Relaxed structures: Y4HfZrN6

Biaxial strain was applied to Y4HfZrN6 in the (001) plane. Positive strain is tensile. Indices refer to the conventional cell of the ordered crystal (C2/m). The atoms and the rest of the lattice relaxed, so that the only stress is the imposed one.

Y4HfZrN6 (C2/m), relaxed in HSEsol+SOC:
{"group": "C2/m", "cell": {"a": 5.771, "b": 10.048, "c": 5.772, "beta": 109.82}, "sites": [["Hf", "2d", 0, 0.5, 0.5], ["N", "4i", 0.2473, 0.5, 0.2522], ["N", "8j", 0.2481, 0.3464, 0.7484], ["Y", "4g", 0, 0.3331, 0], ["Y", "4h", 0, 0.1668, 0.5], ["Zr", "2a", 0, 0, 0]]}

Y4HfZrN6 (C2/m), -1.2% biaxial strain in the (001) plane, relaxed in r2SCAN:
{"group": "C2/m", "cell": {"a": 5.759, "b": 10.021, "c": 5.854, "beta": 109.48}, "sites": [["Hf", "2d", 0, 0.5, 0.5], ["N", "4i", 0.2466, 0.5, 0.2528], ["N", "8j", 0.2475, 0.346, 0.7478], ["Y", "4g", 0, 0.3329, 0], ["Y", "4h", 0, 0.1669, 0.5], ["Zr", "2a", 0, 0, 0]]}

Y4HfZrN6 (C2/m), -1.2% biaxial strain in the (001) plane, relaxed in PBEsol:
{"group": "C2/m", "cell": {"a": 5.714, "b": 9.948, "c": 5.812, "beta": 109.45}, "sites": [["Hf", "2d", 0, 0.5, 0.5], ["N", "4i", 0.2472, 0.5, 0.2523], ["N", "8j", 0.2479, 0.3456, 0.7481], ["Y", "4g", 0, 0.3327, 0], ["Y", "4h", 0, 0.167, 0.5], ["Zr", "2a", 0, 0, 0]]}

Y4HfZrN6 (C2/m), -1.2% biaxial strain in the (001) plane, relaxed in r2SCAN+SOC:
{"group": "C2/m", "cell": {"a": 5.758, "b": 10.02, "c": 5.854, "beta": 109.49}, "sites": [["Hf", "2d", 0, 0.5, 0.5], ["N", "4i", 0.2466, 0.5, 0.2529], ["N", "8j", 0.2474, 0.3461, 0.7477], ["Y", "4g", 0, 0.3329, 0], ["Y", "4h", 0, 0.1669, 0.5], ["Zr", "2a", 0, 0, 0]]}

Y4HfZrN6 (C2/m), -1.2% biaxial strain in the (001) plane, relaxed in HSEsol+SOC:
{"group": "C2/m", "cell": {"a": 5.702, "b": 9.928, "c": 5.797, "beta": 109.47}, "sites": [["Hf", "2d", 0, 0.5, 0.5], ["N", "4i", 0.2475, 0.5, 0.2521], ["N", "8j", 0.2481, 0.346, 0.7483], ["Y", "4g", 0, 0.3328, 0], ["Y", "4h", 0, 0.167, 0.5], ["Zr", "2a", 0, 0, 0]]}

Y4HfZrN6 (C2/m), -2.4% biaxial strain in the (001) plane, relaxed in r2SCAN:
{"group": "C2/m", "cell": {"a": 5.689, "b": 9.9, "c": 5.88, "beta": 109.14}, "sites": [["Hf", "2d", 0, 0.5, 0.5], ["N", "4i", 0.2468, 0.5, 0.2527], ["N", "8j", 0.2475, 0.3457, 0.7477], ["Y", "4g", 0, 0.3326, 0], ["Y", "4h", 0, 0.1671, 0.5], ["Zr", "2a", 0, 0, 0]]}

Y4HfZrN6 (C2/m), -2.4% biaxial strain in the (001) plane, relaxed in PBEsol:
{"group": "C2/m", "cell": {"a": 5.645, "b": 9.827, "c": 5.84, "beta": 109.1}, "sites": [["Hf", "2d", 0, 0.5, 0.5], ["N", "4i", 0.2474, 0.5, 0.2522], ["N", "8j", 0.248, 0.3453, 0.7481], ["Y", "4g", 0, 0.3325, 0], ["Y", "4h", 0, 0.1673, 0.5], ["Zr", "2a", 0, 0, 0]]}

Y4HfZrN6 (C2/m), -2.4% biaxial strain in the (001) plane, relaxed in r2SCAN+SOC:
{"group": "C2/m", "cell": {"a": 5.688, "b": 9.899, "c": 5.88, "beta": 109.14}, "sites": [["Hf", "2d", 0, 0.5, 0.5], ["N", "4i", 0.2468, 0.5, 0.2527], ["N", "8j", 0.2475, 0.3457, 0.7476], ["Y", "4g", 0, 0.3326, 0], ["Y", "4h", 0, 0.1671, 0.5], ["Zr", "2a", 0, 0, 0]]}

Y4HfZrN6 (C2/m), -2.4% biaxial strain in the (001) plane, relaxed in HSEsol+SOC:
{"group": "C2/m", "cell": {"a": 5.632, "b": 9.807, "c": 5.824, "beta": 109.13}, "sites": [["Hf", "2d", 0, 0.5, 0.5], ["N", "4i", 0.2476, 0.5, 0.252], ["N", "8j", 0.2481, 0.3457, 0.7483], ["Y", "4g", 0, 0.3325, 0], ["Y", "4h", 0, 0.1673, 0.5], ["Zr", "2a", 0, 0, 0]]}

Y4HfZrN6 (C2/m), -3.6% biaxial strain in the (001) plane, relaxed in r2SCAN:
{"group": "C2/m", "cell": {"a": 5.619, "b": 9.778, "c": 5.908, "beta": 108.8}, "sites": [["Hf", "2d", 0, 0.5, 0.5], ["N", "4i", 0.247, 0.5, 0.2526], ["N", "8j", 0.2476, 0.3454, 0.7477], ["Y", "4g", 0, 0.3323, 0], ["Y", "4h", 0, 0.1674, 0.5], ["Zr", "2a", 0, 0, 0]]}

Y4HfZrN6 (C2/m), -3.6% biaxial strain in the (001) plane, relaxed in PBEsol:
{"group": "C2/m", "cell": {"a": 5.576, "b": 9.706, "c": 5.87, "beta": 108.75}, "sites": [["Hf", "2d", 0, 0.5, 0.5], ["N", "4i", 0.2475, 0.5, 0.2521], ["N", "8j", 0.248, 0.3451, 0.748], ["Y", "4g", 0, 0.3322, 0], ["Y", "4h", 0, 0.1675, 0.5], ["Zr", "2a", 0, 0, 0]]}

Y4HfZrN6 (C2/m), -3.6% biaxial strain in the (001) plane, relaxed in r2SCAN+SOC:
{"group": "C2/m", "cell": {"a": 5.618, "b": 9.777, "c": 5.907, "beta": 108.8}, "sites": [["Hf", "2d", 0, 0.5, 0.5], ["N", "4i", 0.2469, 0.5, 0.2526], ["N", "8j", 0.2475, 0.3454, 0.7476], ["Y", "4g", 0, 0.3323, 0], ["Y", "4h", 0, 0.1674, 0.5], ["Zr", "2a", 0, 0, 0]]}

Y4HfZrN6 (C2/m), -3.6% biaxial strain in the (001) plane, relaxed in HSE06:
{"group": "C2/m", "cell": {"a": 5.6, "b": 9.748, "c": 5.885, "beta": 108.8}, "sites": [["Hf", "2d", 0, 0.5, 0.5], ["N", "4i", 0.2478, 0.5, 0.252], ["N", "8j", 0.2483, 0.3453, 0.7483], ["Y", "4g", 0, 0.3324, 0], ["Y", "4h", 0, 0.1674, 0.5], ["Zr", "2a", 0, 0, 0]]}

Y4HfZrN6 (C2/m), -3.6% biaxial strain in the (001) plane, relaxed in HSEsol+SOC:
{"group": "C2/m", "cell": {"a": 5.563, "b": 9.686, "c": 5.851, "beta": 108.79}, "sites": [["Hf", "2d", 0, 0.5, 0.5], ["N", "4i", 0.2478, 0.5, 0.2519], ["N", "8j", 0.2482, 0.3454, 0.7482], ["Y", "4g", 0, 0.3323, 0], ["Y", "4h", 0, 0.1675, 0.5], ["Zr", "2a", 0, 0, 0]]}

Y4HfZrN6 (C2/m), -3.6% biaxial strain in the (001) plane, other dimensions held, relaxed in r2SCAN:
{"group": "C2/m", "cell": {"a": 5.619, "b": 9.778, "c": 5.806, "beta": 109.17}, "sites": [["Hf", "2d", 0, 0.5, 0.5], ["N", "4i", 0.247, 0.5, 0.2524], ["N", "8j", 0.2477, 0.3454, 0.7478], ["Y", "4g", 0, 0.3322, 0], ["Y", "4h", 0, 0.1674, 0.5], ["Zr", "2a", 0, 0, 0]]}

Y4HfZrN6 (C2/m), -3.6% biaxial strain in the (001) plane, other dimensions held, relaxed in PBEsol:
{"group": "C2/m", "cell": {"a": 5.576, "b": 9.706, "c": 5.761, "beta": 109.14}, "sites": [["Hf", "2d", 0, 0.5, 0.5], ["N", "4i", 0.2475, 0.5, 0.2519], ["N", "8j", 0.248, 0.345, 0.7482], ["Y", "4g", 0, 0.3321, 0], ["Y", "4h", 0, 0.1676, 0.5], ["Zr", "2a", 0, 0, 0]]}

Y4HfZrN6 (C2/m), -3.6% biaxial strain in the (001) plane, other dimensions held, relaxed in r2SCAN+SOC:
{"group": "C2/m", "cell": {"a": 5.618, "b": 9.777, "c": 5.805, "beta": 109.17}, "sites": [["Hf", "2d", 0, 0.5, 0.5], ["N", "4i", 0.247, 0.5, 0.2524], ["N", "8j", 0.2476, 0.3454, 0.7477], ["Y", "4g", 0, 0.3322, 0], ["Y", "4h", 0, 0.1674, 0.5], ["Zr", "2a", 0, 0, 0]]}

Y4HfZrN6 (C2/m), -3.6% biaxial strain in the (001) plane, other dimensions held, relaxed in HSEsol+SOC:
{"group": "C2/m", "cell": {"a": 5.563, "b": 9.686, "c": 5.749, "beta": 109.16}, "sites": [["Hf", "2d", 0, 0.5, 0.5], ["N", "4i", 0.2478, 0.5, 0.2518], ["N", "8j", 0.2482, 0.3454, 0.7483], ["Y", "4g", 0, 0.3321, 0], ["Y", "4h", 0, 0.1676, 0.5], ["Zr", "2a", 0, 0, 0]]}
